Relaxed structures from a DFT study of N on O's site in amorphous In-Ga-Zn oxide (In:Ga:Zn = 3:2:1)

They can include metastable forms and reference structures, such as a clean host or a free molecule. Learned potentials proposed many of the starting structures, and made any amorphous part.

A periodic cell (Ga24In36NO101Zn12, charge -1), relaxed in HSE06:
174
Lattice="13.0718 0 0 0 13.0718 0 0 0 13.0718" pbc="T T T"
In 2.175 12.655 0.243
O 8.977 1.534 0.314
O 3.555 2.684 0.321
O 9.478 6.645 0.344
O 2.248 10.558 0.308
O 11.002 3.893 0.438
O 4.397 12.995 0.383
In 12.606 2.656 0.458
Ga 11.084 5.723 0.506
Ga 5.929 8.922 0.461
Zn 9.701 8.543 0.585
O 7.8 9.223 0.659
Zn 9.174 3.411 0.802
O 6.552 6.099 0.86
O 11.697 0.923 1.249
Ga 4.783 1.596 1.156
Ga 2.335 3.726 1.242
Ga 1.089 9.402 1.15
O 3.053 5.497 1.282
Ga 5.499 11.826 1.36
O 7.258 12.306 1.443
O 1.047 7.633 1.675
O 12.675 10.539 1.651
O 1.877 0.157 2.224
O 0.56 3.243 2.205
O 11.567 6.012 2.246
O 5.641 8.87 2.281
O 9.828 9.034 2.538
O 8.591 3.963 2.573
O 4.33 11.26 2.583
In 7.193 5.48 2.732
O 5.075 1.189 2.913
O 2.976 3.387 3.013
In 7.657 9.097 3.035
O 1.992 9.79 2.971
Ga 11.422 0.645 3.057
O 10.285 12.293 3.069
Zn 8.296 12.7 3.116
Ga 3.997 9.366 3.176
In 11.247 10.385 3.211
O 8.316 7.023 3.45
In 1.153 11.661 3.366
In 12.597 4.654 3.476
In 3.401 5.619 3.456
O 10.998 2.367 3.64
O 3.331 7.659 3.609
In 1.439 1.874 3.655
O 5.478 4.929 3.681
In 10.505 7.202 3.669
In 1.17 7.9 3.802
Ga 9.232 2.857 3.878
O 7.647 11.05 3.899
O 8.11 1.402 4.009
O 12.973 0.484 4.075
O 1.232 5.786 4.096
O 12.165 8.531 4.073
In 4.224 12.454 4.223
In 4.501 2.721 4.318
O 12.612 11.135 4.63
O 3.054 1.214 4.832
O 11.267 5.536 4.822
O 4.415 10.07 4.833
O 0.276 3.265 5.064
O 7.28 8.849 5.16
O 2.336 11.697 5.188
O 3.48 4.708 5.396
Zn 8.055 7.173 5.62
O 9.551 3.175 5.694
Ga 7.854 10.582 5.659
In 7.347 1.704 5.924
In 11.544 2.413 5.853
In 5.552 5.16 5.945
O 9.919 7.578 5.852
Zn 12.65 9.544 5.869
Zn 2.784 9.849 5.901
In 1.507 4.777 6.011
O 1.339 8.575 5.978
Zn 5.501 9.038 6.011
Ga 12.708 12.568 5.956
N 5.593 2.923 6.103
O 7.597 5.416 6.075
O 11.075 0.384 6.196
O 4.925 12.802 6.175
O 5.132 7.174 6.282
O 9.584 10.493 6.255
Ga 11.35 6.421 6.443
O 7.816 12.709 6.357
In 2.799 0.065 6.689
O 0.8 0.717 6.772
O 13.057 5.718 7.077
O 11.957 8.183 7.203
O 6.661 10.457 7.25
O 12.635 11.128 7.169
In 8.796 4.346 7.325
Ga 6.23 12.25 7.311
In 9.76 12.284 7.282
O 3.903 9.233 7.49
In 10.008 8.886 7.637
O 8.08 2.43 7.768
O 2.162 3.932 7.828
O 10.447 5.515 7.826
O 11.994 2.693 7.939
In 4.257 3.221 7.88
Ga 4.254 7.254 7.876
In 0.747 7.608 7.9
O 4.9 5.297 8.148
O 3.138 1.478 8.198
In 0.999 2.219 8.269
O 8.143 8.16 8.328
O 2.558 6.779 8.387
O 2.952 11.956 8.494
O 6.564 0.05 8.878
Ga 3.683 10.336 8.934
O 10.376 10.649 8.852
Ga 12.199 11.118 8.941
O 9.39 0.225 9.035
In 11.985 4.756 9.024
Ga 7.006 1.828 9.115
O 8.107 4.974 9.329
In 6.736 9.309 9.283
O 5.682 3.037 9.427
In 10.882 1.537 9.506
O 5.264 7.668 9.454
O 12.225 12.881 9.532
O 0.1 6.524 9.675
Zn 8.885 6.867 9.657
Ga 2.996 0.314 9.766
In 2.022 5.288 9.774
In 6.13 5.659 9.81
O 10.449 7.949 9.817
O 5.275 10.698 9.836
O 12.997 9.799 9.918
O 10.469 3.537 9.996
O 0.453 3.74 10.025
Zn 8.054 12.275 9.971
O 1.341 1.203 10.106
O 2.759 9.311 10.111
O 3.006 3.554 10.569
Ga 8.801 3.811 10.639
Zn 9.853 9.699 10.568
O 4.495 0.889 10.695
O 7.989 2.127 10.688
O 8.053 10.412 10.668
Zn 3.797 7.962 10.902
In 12.206 7.99 11.016
O 7.489 6.931 11.061
Ga 13.051 0.319 11.16
O 2.789 12.103 11.249
Ga 1.517 2.861 11.367
In 4.779 2.856 11.401
In 1.481 10.327 11.35
In 5.01 12.089 11.435
O 2.746 6.362 11.54
O 11.466 1.301 11.616
O 5.438 4.842 11.562
O 7.143 12.754 11.685
O 0.142 11.87 12.151
Ga 7.504 1.36 12.343
O 8.418 4.357 12.317
O 10.82 9.296 12.253
O 12.282 6.33 12.365
O 0.706 8.624 12.351
O 0.995 1.431 12.543
Ga 7.878 6.094 12.626
O 4.803 7.931 12.568
O 1.131 4.097 12.847
O 9.995 11.872 12.796
O 5.704 10.687 12.927
In 7.999 11.17 12.851
Ga 10.461 0.536 13.012
O 6.086 2.219 13.036
In 4.56 5.938 13.012
In 1.207 6.522 12.999
Zn 11.732 10.873 12.993
